Relaxed structures from a DFT study of a free-standing (101) film of 6 cation layers cut from rutile (P42/mnm) TiO2; 2×1 cell, with 2 NH3 taken up on each face per 50 Å² cell

They can include metastable forms, forms that only their symmetry keeps from distorting, and reference structures, such as a clean host or a free molecule. Many lattices were held, and may come from another functional. Learned potentials proposed many of the starting structures, and made any amorphous part.

A film (12 H, 4 N, 48 O and 24 Ti atoms), relaxed in r2SCAN+rVV10:
88
Lattice="9.1678 0 0 0 5.4515 0 0 0 31.2" pbc="T T F"
H 1.668 0.602 6.991
H 5.78 1.789 7.013
H 5.191 3.327 6.991
H 1.085 4.513 7.013
N 5.668 2.635 7.559
N 1.198 5.358 7.56
H 0.261 0.252 7.833
H 6.604 2.983 7.827
O 3.635 0.91 8.634
O 8.105 1.113 8.64
O 3.236 3.635 8.629
O 7.928 3.841 8.64
Ti 2.434 5.023 9.347
Ti 4.44 2.299 9.353
Ti 8.922 2.486 9.562
Ti 7.104 5.212 9.568
O 1.342 1.417 10.103
O 5.523 4.142 10.11
O 5.959 1.354 10.151
O 0.908 4.078 10.152
O 3.687 2.574 11.111
O 3.173 5.296 11.113
O 8.192 2.642 11.177
O 7.841 5.368 11.178
Ti 2.226 1.427 11.725
Ti 4.65 4.157 11.743
Ti 6.71 1.464 11.935
Ti 0.152 4.184 11.918
O 5.459 0.235 12.622
O 0.914 0.264 12.645
O 1.405 2.958 12.624
O 5.946 2.991 12.648
O 3.193 1.452 13.584
O 7.746 1.461 13.599
O 3.676 4.179 13.596
O 8.286 4.186 13.595
Ti 2.385 2.951 14.337
Ti 4.486 0.237 14.376
Ti 9.101 0.278 14.391
Ti 6.923 3.015 14.43
O 0.894 1.835 15.108
O 5.479 1.844 15.117
O 1.382 4.56 15.11
O 5.977 4.575 15.111
O 3.677 0.334 16.082
O 8.262 0.343 16.091
O 3.179 3.055 16.087
O 7.774 3.07 16.089
Ti 0.056 1.895 16.809
Ti 4.67 1.936 16.822
Ti 2.233 4.61 16.769
Ti 6.769 4.673 16.861
O 1.41 0.718 17.599
O 5.963 0.726 17.614
O 0.87 3.445 17.604
O 5.48 3.451 17.602
O 3.698 1.943 18.577
O 8.241 1.915 18.553
O 3.21 4.639 18.55
O 7.751 4.672 18.575
Ti 2.446 0.715 19.264
Ti 9.004 3.447 19.279
Ti 6.929 0.752 19.473
Ti 4.506 3.472 19.455
O 1.316 2.263 20.019
O 0.963 4.989 20.02
O 5.983 2.334 20.085
O 5.468 5.057 20.087
O 3.196 0.824 21.047
O 8.248 3.552 21.047
O 7.813 0.761 21.095
O 3.633 3.487 21.089
Ti 2.052 2.418 21.63
Ti 0.234 5.145 21.636
Ti 4.716 5.331 21.845
Ti 6.721 2.607 21.851
O 1.05 1.066 22.558
O 5.52 1.27 22.563
O 1.229 3.791 22.558
O 5.921 3.996 22.569
H 8.894 1.928 23.365
H 2.552 4.648 23.371
N 7.957 2.272 23.638
N 3.488 4.997 23.64
H 3.376 0.393 24.183
H 7.487 1.577 24.206
H 8.069 3.117 24.185
H 3.964 4.306 24.209

A film (12 H, 4 N, 48 O and 24 Ti atoms), relaxed in r2SCAN+rVV10:
88
Lattice="9.1678 0 0 0 5.4515 0 0 0 31.3" pbc="T T F"
H 6.118 0.539 7.011
H 0.815 1.635 7.016
H 0.776 3.284 7.025
H 6.061 4.341 7.028
N 1.04 2.462 7.556
N 5.842 5.179 7.553
H 2.051 2.482 7.749
H 4.83 5.212 7.741
O 3.359 0.21 8.692
O 8.127 0.972 8.721
O 3.531 2.935 8.691
O 7.917 3.7 8.73
Ti 9.026 2.304 9.419
Ti 7.013 5.033 9.426
Ti 4.046 1.544 9.81
Ti 2.852 4.268 9.806
O 5.824 1.374 10.202
O 1.066 4.101 10.205
O 1.381 1.501 10.265
O 5.494 4.229 10.268
O 3.401 0.12 11.203
O 8.23 2.607 11.182
O 3.484 2.843 11.203
O 7.825 5.333 11.179
Ti 2.059 1.41 11.934
Ti 6.864 1.401 11.918
Ti 0.014 4.125 11.884
Ti 4.826 4.14 11.949
O 0.901 0.202 12.714
O 5.984 2.93 12.714
O 5.564 0.245 12.763
O 1.323 2.97 12.762
O 7.795 1.454 13.645
O 8.258 4.179 13.64
O 3.21 1.496 13.666
O 3.68 4.222 13.674
Ti 4.508 0.301 14.443
Ti 2.381 3.016 14.403
Ti 9.095 0.228 14.475
Ti 6.947 2.974 14.513
O 0.91 1.807 15.188
O 5.505 1.835 15.202
O 5.982 4.546 15.194
O 1.378 4.551 15.197
O 3.684 0.336 16.159
O 8.263 0.337 16.162
O 3.193 3.058 16.163
O 7.796 3.064 16.159
Ti 0.095 1.893 16.864
Ti 4.662 1.937 16.927
Ti 2.272 4.61 16.868
Ti 6.763 4.672 16.913
O 1.42 0.705 17.684
O 5.967 0.717 17.691
O 0.885 3.434 17.681
O 5.49 3.44 17.687
O 8.249 1.905 18.629
O 3.22 4.63 18.628
O 7.76 4.662 18.649
O 3.704 1.934 18.655
Ti 9.007 3.435 19.345
Ti 2.449 0.706 19.356
Ti 6.954 0.739 19.536
Ti 4.531 3.464 19.547
O 1.326 2.252 20.099
O 0.975 4.976 20.1
O 5.99 2.32 20.165
O 5.477 5.046 20.164
O 3.206 0.815 21.126
O 8.258 3.539 21.123
O 7.823 0.749 21.17
O 3.642 3.477 21.169
Ti 2.058 2.409 21.711
Ti 0.239 5.132 21.712
Ti 6.738 2.593 21.926
Ti 4.732 5.319 21.926
O 1.059 1.053 22.635
O 5.534 1.257 22.644
O 1.235 3.779 22.639
O 5.933 3.982 22.644
H 8.905 1.912 23.447
H 2.562 4.64 23.446
N 7.969 2.261 23.718
N 3.499 4.984 23.716
H 3.389 0.379 24.262
H 7.495 1.569 24.289
H 8.084 3.107 24.262
H 3.972 4.29 24.285

A film (12 H, 4 N, 48 O and 24 Ti atoms), relaxed in r2SCAN+rVV10:
88
Lattice="9.1678 0 0 0 5.4515 0 0 0 31.3" pbc="T T F"
H 6.095 0.562 7
H 0.801 1.642 6.983
H 0.774 3.291 7.001
H 6.076 4.364 6.982
N 1.035 2.464 7.526
N 5.84 5.186 7.526
H 2.047 2.477 7.713
H 4.828 5.195 7.715
O 3.352 0.207 8.662
O 8.128 0.972 8.697
O 3.525 2.935 8.663
O 7.916 3.697 8.696
Ti 9.028 2.305 9.396
Ti 7.016 5.03 9.393
Ti 4.034 1.54 9.776
Ti 2.839 4.267 9.781
O 5.817 1.372 10.176
O 1.383 1.5 10.237
O 1.059 4.097 10.176
O 5.501 4.225 10.244
O 3.398 0.116 11.173
O 8.224 2.606 11.153
O 3.48 2.843 11.174
O 7.823 5.333 11.151
Ti 2.059 1.411 11.911
Ti 6.85 1.396 11.878
Ti 4.825 4.132 11.917
Ti 9.166 4.125 11.871
O 0.902 0.199 12.687
O 5.561 0.239 12.738
O 5.98 2.923 12.691
O 1.317 2.965 12.736
O 7.799 1.45 13.611
O 3.205 1.496 13.639
O 3.667 4.219 13.64
O 8.256 4.178 13.613
Ti 4.479 0.288 14.4
Ti 2.353 3.023 14.389
Ti 9.128 0.242 14.464
Ti 6.981 2.952 14.469
O 0.906 1.801 15.171
O 5.517 1.815 15.18
O 1.376 4.543 15.178
O 5.963 4.525 15.169
O 3.683 0.348 16.131
O 8.239 0.334 16.122
O 3.213 3.057 16.125
O 7.793 3.075 16.133
Ti 4.629 1.906 16.838
Ti 6.776 4.647 16.833
Ti 0.11 1.86 16.902
Ti 2.235 4.577 16.913
O 1.383 0.652 17.663
O 5.958 0.699 17.691
O 0.922 3.381 17.663
O 5.5 3.422 17.689
O 3.687 1.949 18.615
O 8.196 1.909 18.565
O 3.272 4.635 18.566
O 7.776 4.677 18.611
Ti 2.53 0.738 19.392
Ti 6.906 0.753 19.423
Ti 4.591 3.476 19.431
Ti 8.931 3.468 19.385
O 1.19 2.032 20.129
O 1.109 4.757 20.128
O 5.533 4.994 20.15
O 5.934 2.267 20.15
O 3.207 0.649 21.064
O 7.94 0.778 21.127
O 8.255 3.376 21.058
O 3.529 3.504 21.126
Ti 0.554 0.608 21.526
Ti 1.749 3.333 21.521
Ti 6.74 2.569 21.909
Ti 4.728 5.294 21.907
O 5.633 1.173 22.605
O 1.237 1.94 22.64
O 5.835 3.899 22.606
O 1.063 4.664 22.639
H 8.93 2.401 23.586
H 2.54 5.118 23.587
N 7.919 2.426 23.776
N 3.551 5.148 23.775
H 3.771 0.533 24.303
H 7.652 1.613 24.318
H 7.695 3.261 24.304
H 3.823 4.336 24.317
